Relaxed structures: Fm-3m Pt(100) on R-3c Ni3C(10-14)

12 cells of Pt(100) on 3 of Ni3C(10-14), with [011] along [3-2-1-1]; the film is strained by +2.9% and −3.5% in the plane and +0.7% along its normal. The learned potential PET-MAD placed the film on the substrate, for up to three pairs of terminations. DFT then relaxed up to 6 Å on each side of the interface, with the rest of the substrate held and the rest of the film rigid, and the same atoms of each slab alone.

The interface (C30Ni90Pt72), relaxed in r2SCAN+rVV10:
192
Lattice="4.548 6.7619 0 -9.096 6.7619 0 0 0 36" pbc="T T F"
C -2.329 5.019 6.554
C 2.219 5.019 6.554
C -6.767 8.398 6.554
C -2.219 8.398 6.554
C 2.329 8.398 6.554
C -2.329 11.781 6.554
Ni -1.612 3.353 6.689
Ni -7.488 6.735 6.69
Ni -2.941 6.735 6.69
Ni 1.607 6.735 6.69
Ni -6.16 10.115 6.689
Ni -1.612 10.115 6.689
Ni -0.725 0.936 7.34
Ni -3.819 4.316 7.34
Ni 0.729 4.316 7.34
Ni -5.273 7.698 7.34
Ni -0.725 7.698 7.34
Ni -3.819 11.078 7.34
Ni -6.049 5.388 8.157
Ni -1.501 5.388 8.157
Ni 3.047 5.388 8.157
Ni -7.592 8.766 8.16
Ni -3.044 8.766 8.16
Ni 1.504 8.766 8.16
C 0 1.304 9.009
Ni -0.789 2.994 9.039
C -4.548 4.684 9.008
C 0 4.684 9.008
Ni -8.308 6.374 9.042
Ni -3.76 6.374 9.042
Ni 0.788 6.374 9.042
C -4.548 8.066 9.009
C 0.001 8.066 9.009
Ni -5.337 9.756 9.039
Ni -0.789 9.756 9.039
C -4.548 11.446 9.008
Ni -3.014 3.985 9.811
Ni 1.534 3.985 9.811
Ni -6.08 7.365 9.812
Ni -1.532 7.365 9.812
Ni 3.016 7.365 9.812
Ni -3.014 10.747 9.811
Ni 0.742 1.667 10.683
Ni -5.29 5.046 10.683
Ni -0.742 5.046 10.683
Ni -3.806 8.429 10.683
Ni 0.742 8.429 10.683
Ni -5.29 11.808 10.683
Ni -1.481 2.656 11.481
C -2.274 4.347 11.481
C 2.274 4.347 11.481
Ni -7.615 6.037 11.481
Ni -3.067 6.037 11.481
Ni 1.481 6.037 11.481
C -6.822 7.728 11.481
C -2.274 7.728 11.481
C 2.274 7.728 11.481
Ni -6.029 9.418 11.481
Ni -1.481 9.418 11.481
C -2.274 11.109 11.481
Ni -3.808 3.653 12.289
Ni 0.741 3.653 12.289
Ni -5.288 7.034 12.289
Ni -0.74 7.034 12.289
Ni 3.807 7.034 12.289
Ni -3.808 10.415 12.289
Ni -6.081 4.71 13.14
Ni 1.542 8.064 13.143
Ni -1.514 4.706 13.154
Ni 3.011 4.722 13.155
Ni -7.571 8.077 13.164
Ni -2.998 8.073 13.154
Ni -3.752 5.687 13.931
C -4.537 7.387 13.947
Ni -5.325 9.082 13.907
Ni -0.774 9.073 13.94
C 0.005 0.624 14.002
Ni -0.777 2.308 13.975
C -4.558 4.01 13.951
C -0.005 4.004 13.989
Ni 0.803 5.679 13.989
C 0.004 7.369 13.952
C -4.569 10.781 13.972
Ni -3.765 12.456 13.976
Ni -3.001 3.291 14.684
Ni -6.078 6.676 14.718
Ni -3.002 10.068 14.684
Ni 1.519 3.31 14.79
Ni -1.507 6.675 14.785
Ni 3.043 6.702 14.839
Ni 0.836 7.748 15.543
Ni -5.331 4.425 15.596
Ni -3.753 7.694 15.588
Ni -5.358 11.16 15.625
Ni -0.749 4.364 15.681
Ni -8.326 7.713 15.685
Ni -5.996 8.708 16.228
C -2.357 3.637 16.352
Ni -3.097 5.387 16.368
C -6.686 6.973 16.43
Ni -1.402 8.691 16.377
C -2.291 10.407 16.356
Ni -1.424 1.999 16.516
C 2.169 3.637 16.496
Ni 1.465 5.383 16.518
C -2.183 6.996 16.503
Ni -3.074 12.123 16.515
C 2.362 7.039 16.562
Ni -3.799 9.693 17.038
Ni -3.925 3.062 17.131
Ni 0.682 3.088 17.436
Ni -5.235 6.3 17.376
Ni -0.803 6.293 17.514
Ni 3.791 6.322 17.461
Ni 1.259 7.685 17.845
Ni -5.839 10.373 17.929
Ni -1.899 4.026 18.032
Ni -7.294 7.617 17.99
Ni -3.075 7.662 17.965
Ni -1.581 10.549 18.009
Pt -0.923 8.326 19.235
Pt -4.102 3.906 19.519
Pt -5.068 7.859 19.47
Pt -3.61 10.137 19.509
Pt -1.909 2.092 19.614
Pt -6.603 5.636 19.562
Pt -2.465 5.987 19.612
Pt 0.174 0.487 19.704
Pt -0.215 4.322 19.677
Pt 3.325 5.061 19.795
Pt -7.28 9.452 19.751
Pt 1.133 6.514 19.853
Pt -3.011 8.071 21.376
Pt -1.536 10.314 21.408
Pt -4.548 5.827 21.498
Pt -2.301 4.121 21.626
Pt -6.826 7.459 21.635
Pt 0.659 8.684 21.561
Pt -5.276 9.685 21.628
Pt -0.055 2.42 21.721
Pt -0.815 6.423 21.671
Pt -3.783 11.969 21.654
Pt 1.5 4.639 21.792
Pt 2.97 6.971 21.771
Pt -1.98 2.174 23.633
Pt -4.231 3.863 23.562
Pt -0.435 4.405 23.648
Pt -6.432 5.495 23.576
Pt -2.7 6.111 23.577
Pt 1.059 6.682 23.642
Pt -8.728 7.191 23.631
Pt -4.899 7.744 23.573
Pt -1.203 8.387 23.567
Pt -7.184 9.421 23.63
Pt -3.387 9.995 23.562
Pt -5.669 11.684 23.643
Pt -0.026 2.418 25.578
Pt -2.3 4.109 25.578
Pt 1.49 4.672 25.578
Pt -4.574 5.799 25.578
Pt -0.784 6.363 25.578
Pt 3.006 6.926 25.578
Pt -6.848 7.49 25.578
Pt -3.058 8.053 25.578
Pt 0.732 8.617 25.578
Pt -5.332 9.744 25.578
Pt -1.542 10.307 25.578
Pt -3.816 11.998 25.578
Pt -1.92 2.135 27.55
Pt -4.194 3.826 27.55
Pt -0.404 4.389 27.55
Pt -6.468 5.516 27.55
Pt -2.678 6.08 27.55
Pt 1.112 6.643 27.55
Pt -8.742 7.207 27.55
Pt -4.952 7.77 27.55
Pt -1.162 8.334 27.55
Pt -7.226 9.461 27.55
Pt -3.436 10.024 27.55
Pt -5.71 11.715 27.55
Pt -0.025 2.418 29.476
Pt -2.299 4.109 29.476
Pt 1.491 4.672 29.476
Pt -4.573 5.799 29.476
Pt -0.783 6.363 29.476
Pt 3.007 6.926 29.476
Pt -6.847 7.49 29.476
Pt -3.057 8.053 29.476
Pt 0.733 8.617 29.476
Pt -5.331 9.743 29.476
Pt -1.541 10.307 29.476
Pt -3.815 11.998 29.476

The strained slab of Fm-3m Pt(100) alone (Pt72), relaxed in r2SCAN+rVV10:
72
Lattice="4.548 6.7619 0 -9.096 6.7619 0 0 0 23.04" pbc="T T F"
Pt -1.915 2.129 6.637
Pt -4.188 3.819 6.637
Pt -0.4 4.384 6.637
Pt -6.462 5.509 6.637
Pt -2.674 6.074 6.637
Pt 1.117 6.637 6.637
Pt -8.737 7.2 6.637
Pt -4.946 7.763 6.637
Pt -1.156 8.327 6.638
Pt -7.22 9.454 6.637
Pt -3.431 10.018 6.637
Pt -5.705 11.708 6.637
Pt -0.019 2.41 8.57
Pt -2.293 4.1 8.571
Pt 1.497 4.663 8.57
Pt -4.567 5.791 8.572
Pt -0.777 6.354 8.571
Pt 3.013 6.917 8.57
Pt -6.841 7.481 8.571
Pt -3.051 8.045 8.572
Pt 0.739 8.608 8.571
Pt -5.325 9.735 8.571
Pt -1.535 10.298 8.571
Pt -3.809 11.989 8.571
Pt -1.913 2.125 10.532
Pt -4.188 3.816 10.532
Pt -0.398 4.379 10.531
Pt -6.462 5.507 10.532
Pt -2.672 6.07 10.532
Pt 1.119 6.633 10.532
Pt -8.736 7.197 10.532
Pt -4.946 7.761 10.532
Pt -1.155 8.324 10.532
Pt -7.22 9.451 10.531
Pt -3.43 10.014 10.532
Pt -5.704 11.705 10.532
Pt -0.018 2.405 12.503
Pt -2.292 4.096 12.503
Pt 1.498 4.659 12.503
Pt -4.566 5.786 12.503
Pt -0.776 6.35 12.503
Pt 3.014 6.913 12.503
Pt -6.84 7.477 12.503
Pt -3.05 8.04 12.503
Pt 0.74 8.604 12.503
Pt -5.324 9.731 12.503
Pt -1.534 10.294 12.503
Pt -3.808 11.985 12.503
Pt -1.912 2.122 14.475
Pt -4.186 3.813 14.475
Pt -0.396 4.376 14.475
Pt -6.46 5.503 14.475
Pt -2.67 6.067 14.475
Pt 1.12 6.63 14.475
Pt -8.734 7.194 14.475
Pt -4.944 7.757 14.475
Pt -1.154 8.321 14.475
Pt -7.218 9.448 14.475
Pt -3.428 10.011 14.475
Pt -5.702 11.701 14.475
Pt -0.017 2.405 16.401
Pt -2.291 4.095 16.401
Pt 1.499 4.659 16.401
Pt -4.565 5.786 16.401
Pt -0.775 6.349 16.401
Pt 3.015 6.913 16.401
Pt -6.839 7.476 16.401
Pt -3.049 8.04 16.401
Pt 0.741 8.603 16.401
Pt -5.323 9.73 16.401
Pt -1.533 10.294 16.401
Pt -3.807 11.984 16.401

The interface (C30Ni90Pt72), relaxed in r2SCAN+rVV10:
192
Lattice="4.548 6.7619 0 -9.096 6.7619 0 0 0 35.84" pbc="T T F"
Ni -6.129 5.391 6.626
Ni -1.581 5.391 6.626
Ni 2.967 5.391 6.626
Ni -7.511 8.771 6.626
Ni -2.963 8.771 6.626
Ni 1.585 8.771 6.626
C 0.004 1.336 7.103
C -4.551 4.717 7.105
C -0.003 4.717 7.105
C -4.544 8.098 7.103
C 0.004 8.098 7.103
C -4.551 11.479 7.105
Ni -0.744 3.026 7.236
Ni -8.351 6.407 7.234
Ni -3.803 6.407 7.234
Ni 0.745 6.407 7.234
Ni -5.293 9.788 7.236
Ni -0.744 9.788 7.236
Ni -3.048 4.032 7.953
Ni 1.5 4.032 7.953
Ni -6.044 7.412 7.954
Ni -1.496 7.412 7.954
Ni 3.052 7.412 7.954
Ni -3.048 10.793 7.953
Ni 0.706 1.657 8.879
Ni -5.252 5.037 8.88
Ni -0.704 5.037 8.88
Ni -3.842 8.419 8.879
Ni 0.706 8.419 8.879
Ni -5.252 11.799 8.88
C -2.27 4.371 9.636
C 2.278 4.371 9.636
C -6.825 7.751 9.637
C -2.277 7.751 9.637
C 2.271 7.751 9.637
C -2.27 11.133 9.636
Ni -1.504 2.677 9.659
Ni -7.594 6.058 9.658
Ni -3.046 6.058 9.658
Ni 1.502 6.058 9.658
Ni -6.052 9.439 9.659
Ni -1.504 9.439 9.659
Ni -3.797 3.665 10.453
Ni 0.751 3.665 10.453
Ni -5.298 7.046 10.453
Ni -0.75 7.046 10.453
Ni 3.798 7.046 10.453
Ni -3.797 10.427 10.453
Ni -6.081 4.719 11.316
Ni -1.533 4.719 11.316
Ni 3.014 4.719 11.316
Ni -7.562 8.1 11.316
Ni -3.014 8.1 11.316
Ni 1.534 8.1 11.316
C 0 0.644 12.123
Ni -0.793 2.334 12.123
C -4.548 4.025 12.123
C 0 4.025 12.123
Ni -3.755 5.715 12.123
Ni 0.793 5.715 12.123
C -4.548 7.406 12.123
C 0 7.406 12.123
Ni -5.341 9.096 12.123
Ni -0.793 9.096 12.123
C -4.548 10.787 12.123
Ni -3.755 12.477 12.123
Ni -3.004 3.316 12.896
Ni 1.535 3.324 12.948
Ni -6.093 6.732 12.942
Ni -1.534 6.71 12.912
Ni 3.027 6.692 12.925
Ni -3.025 10.067 12.886
Ni -5.338 4.425 13.745
Ni -0.729 4.377 13.796
Ni -8.348 7.755 13.811
Ni -3.801 7.776 13.79
Ni 0.763 7.755 13.767
Ni -5.3 11.144 13.801
Ni -3.052 5.359 14.501
C -2.319 10.417 14.535
Ni -1.48 1.97 14.617
C -2.267 3.661 14.583
Ni 1.51 5.352 14.605
C -2.278 7.042 14.599
C 2.294 7.036 14.598
Ni -1.5 8.739 14.559
Ni -3.084 12.13 14.609
C 2.288 3.66 14.652
C -6.831 7.046 14.656
Ni -6.043 8.739 14.659
Ni -3.847 2.991 15.286
Ni 0.731 2.963 15.405
Ni -5.241 6.427 15.375
Ni -0.747 6.374 15.391
Ni 3.82 6.401 15.447
Ni -3.819 9.761 15.422
Ni -1.439 10.824 16.102
Ni -1.463 4.018 16.228
Ni 1.372 7.48 16.168
Ni -3.04 7.482 16.267
Ni -5.951 10.828 16.307
Ni -7.63 7.354 16.351
Ni -3.725 4.957 16.796
Ni 0.757 4.972 16.922
Ni -0.781 8.359 17.022
Ni -3.78 11.8 17.05
Ni -0.779 1.633 17.13
Ni -5.234 8.324 17.056
C -0.074 10.09 17.117
C 0.022 3.304 17.238
C 0.019 6.663 17.226
C -4.468 10.029 17.247
C -4.38 6.64 17.27
C 4.433 6.649 17.291
Ni -2.992 2.701 17.555
Ni 1.712 2.684 17.628
Ni -6.019 5.873 17.601
Ni -1.683 6.061 17.689
Ni 2.647 6.195 17.656
Ni -2.708 9.668 17.706
Pt -1.111 3.821 18.905
Pt -3.781 5.952 19.146
Pt -0.476 10.205 19.093
Pt 0.346 6.238 19.223
Pt -4.582 9.645 19.292
Pt 2.39 4.442 19.42
Pt 4.291 6.596 19.368
Pt -2.032 7.954 19.386
Pt -6.084 7.46 19.457
Pt 2.108 8.22 19.48
Pt -2.759 11.712 19.494
Pt 0.879 2.176 19.778
Pt -3.113 3.664 21.101
Pt -1.719 5.909 21.186
Pt -5.345 5.251 21.34
Pt -3.945 7.593 21.346
Pt -0.05 8.152 21.294
Pt 0.45 4.283 21.391
Pt 2.146 6.382 21.428
Pt -2.35 9.778 21.358
Pt -7.708 6.914 21.538
Pt -6.205 9.26 21.518
Pt -4.698 11.463 21.45
Pt -0.974 1.973 21.589
Pt -3.53 5.579 23.325
Pt 0.177 6.171 23.349
Pt -2.011 7.827 23.321
Pt -0.461 10.069 23.336
Pt 0.974 2.199 23.427
Pt -1.361 3.951 23.375
Pt 2.46 4.454 23.398
Pt 4.017 6.672 23.425
Pt -5.782 7.222 23.396
Pt 1.705 8.401 23.404
Pt -4.281 9.491 23.395
Pt -2.738 11.712 23.379
Pt -0.905 1.901 25.354
Pt -3.179 3.591 25.354
Pt 0.611 4.155 25.354
Pt -5.453 5.282 25.354
Pt -1.663 5.845 25.354
Pt 2.127 6.409 25.354
Pt -7.727 6.972 25.354
Pt -3.937 7.536 25.354
Pt -0.147 8.099 25.354
Pt -6.211 9.226 25.354
Pt -2.421 9.79 25.354
Pt -4.695 11.48 25.354
Pt 0.991 2.181 27.326
Pt -1.283 3.872 27.326
Pt 2.507 4.435 27.326
Pt -3.557 5.562 27.326
Pt 0.233 6.126 27.326
Pt 4.023 6.689 27.326
Pt -5.831 7.253 27.326
Pt -2.041 7.816 27.326
Pt 1.749 8.38 27.326
Pt -4.315 9.507 27.326
Pt -0.525 10.07 27.326
Pt -2.799 11.761 27.326
Pt -0.904 1.901 29.252
Pt -3.178 3.591 29.252
Pt 0.612 4.154 29.252
Pt -5.452 5.282 29.252
Pt -1.662 5.845 29.252
Pt 2.128 6.408 29.252
Pt -7.726 6.972 29.252
Pt -3.936 7.535 29.252
Pt -0.146 8.099 29.252
Pt -6.21 9.226 29.252
Pt -2.42 9.789 29.252
Pt -4.694 11.48 29.252

The interface (C30Ni90Pt72), relaxed in r2SCAN+rVV10:
192
Lattice="4.548 6.7619 0 -9.096 6.7619 0 0 0 36" pbc="T T F"
Ni -1.069 0.908 6.516
Ni -3.477 4.288 6.516
Ni 1.071 4.288 6.516
Ni -5.616 7.67 6.516
Ni -1.069 7.67 6.516
Ni -3.477 11.05 6.516
Ni -6.071 5.443 7.234
Ni -1.523 5.443 7.234
Ni 3.025 5.443 7.234
Ni -7.571 8.824 7.236
Ni -3.023 8.824 7.236
Ni 1.525 8.824 7.236
C 0.007 1.329 7.879
C -4.553 4.71 7.878
C -0.005 4.71 7.878
Ni -8.271 6.408 7.949
Ni -3.723 6.408 7.949
Ni 0.825 6.408 7.949
C -4.541 8.091 7.879
C 0.007 8.091 7.879
C -4.553 11.472 7.878
Ni -0.824 3.028 7.95
Ni -5.372 9.79 7.95
Ni -0.824 9.79 7.95
Ni -3.028 4.005 8.829
Ni 1.52 4.005 8.829
Ni -6.066 7.385 8.83
Ni -1.518 7.385 8.83
Ni 3.03 7.385 8.83
Ni -3.028 10.767 8.829
Ni 0.715 1.656 9.636
Ni -5.263 5.036 9.636
Ni -0.715 5.036 9.636
Ni -3.833 8.418 9.636
Ni 0.715 8.418 9.636
Ni -5.263 11.798 9.636
Ni -1.485 2.671 10.467
C -2.256 4.371 10.457
C 2.292 4.371 10.457
Ni -7.613 6.052 10.467
Ni -3.065 6.052 10.467
Ni 1.483 6.052 10.467
C -6.839 7.751 10.457
C -2.292 7.751 10.457
C 2.256 7.751 10.457
Ni -6.032 9.433 10.467
Ni -1.485 9.433 10.467
C -2.256 11.133 10.457
Ni -3.794 3.661 11.268
Ni 0.754 3.661 11.268
Ni -5.301 7.042 11.268
Ni -0.753 7.042 11.268
Ni 3.795 7.042 11.268
Ni -3.794 10.423 11.268
Ni -6.081 4.719 12.126
Ni -1.533 4.719 12.126
Ni 3.014 4.719 12.126
Ni -7.562 8.1 12.126
Ni -3.014 8.1 12.126
Ni 1.534 8.1 12.126
C 0 0.644 12.934
Ni -0.793 2.334 12.934
C -4.548 4.025 12.934
C 0 4.025 12.934
Ni -3.755 5.715 12.934
Ni 0.793 5.715 12.934
C -4.548 7.406 12.934
C 0 7.406 12.934
Ni -5.341 9.096 12.934
Ni -0.793 9.096 12.934
C -4.548 10.787 12.934
Ni -3.755 12.477 12.934
Ni -3.012 3.323 13.707
Ni 1.531 3.325 13.725
Ni 3.011 6.702 13.716
Ni -3.005 10.105 13.732
Ni -6.069 6.698 13.751
Ni -1.537 6.731 13.763
Ni -5.292 4.399 14.619
Ni -0.727 4.382 14.599
Ni 0.726 7.747 14.608
Ni -8.337 7.769 14.606
Ni -3.808 7.768 14.632
Ni -5.321 11.137 14.598
Ni -1.477 1.979 15.324
Ni -3.046 5.377 15.315
Ni -6.058 8.746 15.329
C -2.253 3.679 15.379
C 2.243 3.663 15.415
Ni 1.48 5.368 15.38
C -6.813 7.051 15.438
C 2.257 7.061 15.391
Ni -1.512 8.752 15.389
C -2.259 10.458 15.426
Ni -3.063 12.144 15.395
C -2.305 7.069 15.479
Ni -3.78 2.94 16.127
Ni -0.76 6.32 16.223
Ni 3.789 6.356 16.151
Ni -3.823 9.798 16.162
Ni 0.726 3.014 16.264
Ni -5.282 6.403 16.272
Ni -1.519 4.025 17.028
Ni -7.545 7.444 17.115
Ni 1.586 7.464 17.089
Ni -6.113 10.797 17.095
Ni -2.965 7.389 17.231
Ni -1.64 10.822 17.15
Ni -3.833 4.952 17.525
Ni -5.244 8.433 17.591
Ni -0.807 1.663 17.681
Ni -0.655 8.348 17.672
C -0.042 10.089 17.72
Ni 0.821 4.956 17.774
C 0.092 6.663 17.807
C 4.51 6.77 17.771
C -4.563 10.094 17.824
Ni -3.919 11.817 17.759
C -0.055 3.329 18.072
C -4.516 6.67 18.063
Pt 1.423 2.417 19.115
Pt -1.137 4.138 19.581
Pt 2.725 4.734 19.593
Pt 1.996 8.592 19.575
Pt -0.248 10.223 19.639
Pt -3.278 5.835 19.724
Pt 0.344 6.48 19.722
Pt 4.344 6.88 19.695
Pt -5.659 7.24 19.655
Pt -4.116 9.677 19.665
Pt -1.967 8.095 19.753
Pt -2.458 11.795 19.753
Pt -6.102 9.415 21.547
Pt -0.623 2.092 21.576
Pt 0.84 4.346 21.57
Pt 2.36 6.62 21.649
Pt -2.912 3.778 21.655
Pt -5.202 5.433 21.748
Pt -1.441 6.032 21.723
Pt -7.479 7.155 21.669
Pt -3.8 7.771 21.73
Pt 0.095 8.311 21.705
Pt -2.209 9.97 21.748
Pt -4.515 11.67 21.676
Pt 1.2 2.383 23.619
Pt -1.027 4.047 23.63
Pt 2.696 4.637 23.631
Pt 2.002 8.568 23.645
Pt -3.325 5.749 23.677
Pt 0.465 6.319 23.664
Pt 4.243 6.886 23.654
Pt -5.645 7.459 23.675
Pt -1.84 8.021 23.666
Pt -4.165 9.721 23.662
Pt -0.274 10.246 23.684
Pt -2.596 11.947 23.665
Pt -0.688 2.096 25.628
Pt -2.962 3.787 25.628
Pt 0.827 4.35 25.628
Pt -5.237 5.477 25.628
Pt -1.446 6.041 25.628
Pt 2.344 6.604 25.628
Pt -7.511 7.167 25.628
Pt -3.72 7.731 25.628
Pt 0.069 8.294 25.628
Pt -5.994 9.421 25.628
Pt -2.204 9.985 25.628
Pt -4.479 11.675 25.628
Pt 1.208 2.377 27.599
Pt -1.066 4.067 27.599
Pt 2.724 4.63 27.599
Pt -3.34 5.757 27.599
Pt 0.45 6.321 27.599
Pt 4.24 6.884 27.599
Pt -5.614 7.448 27.599
Pt -1.824 8.011 27.599
Pt 1.966 8.575 27.599
Pt -4.098 9.702 27.599
Pt -0.308 10.265 27.599
Pt -2.582 11.956 27.599
Pt -0.687 2.096 29.525
Pt -2.961 3.786 29.525
Pt 0.829 4.35 29.525
Pt -5.235 5.477 29.525
Pt -1.445 6.04 29.525
Pt 2.345 6.604 29.525
Pt -7.509 7.167 29.525
Pt -3.719 7.731 29.525
Pt 0.071 8.294 29.525
Pt -5.993 9.421 29.525
Pt -2.203 9.985 29.525
Pt -4.477 11.675 29.525
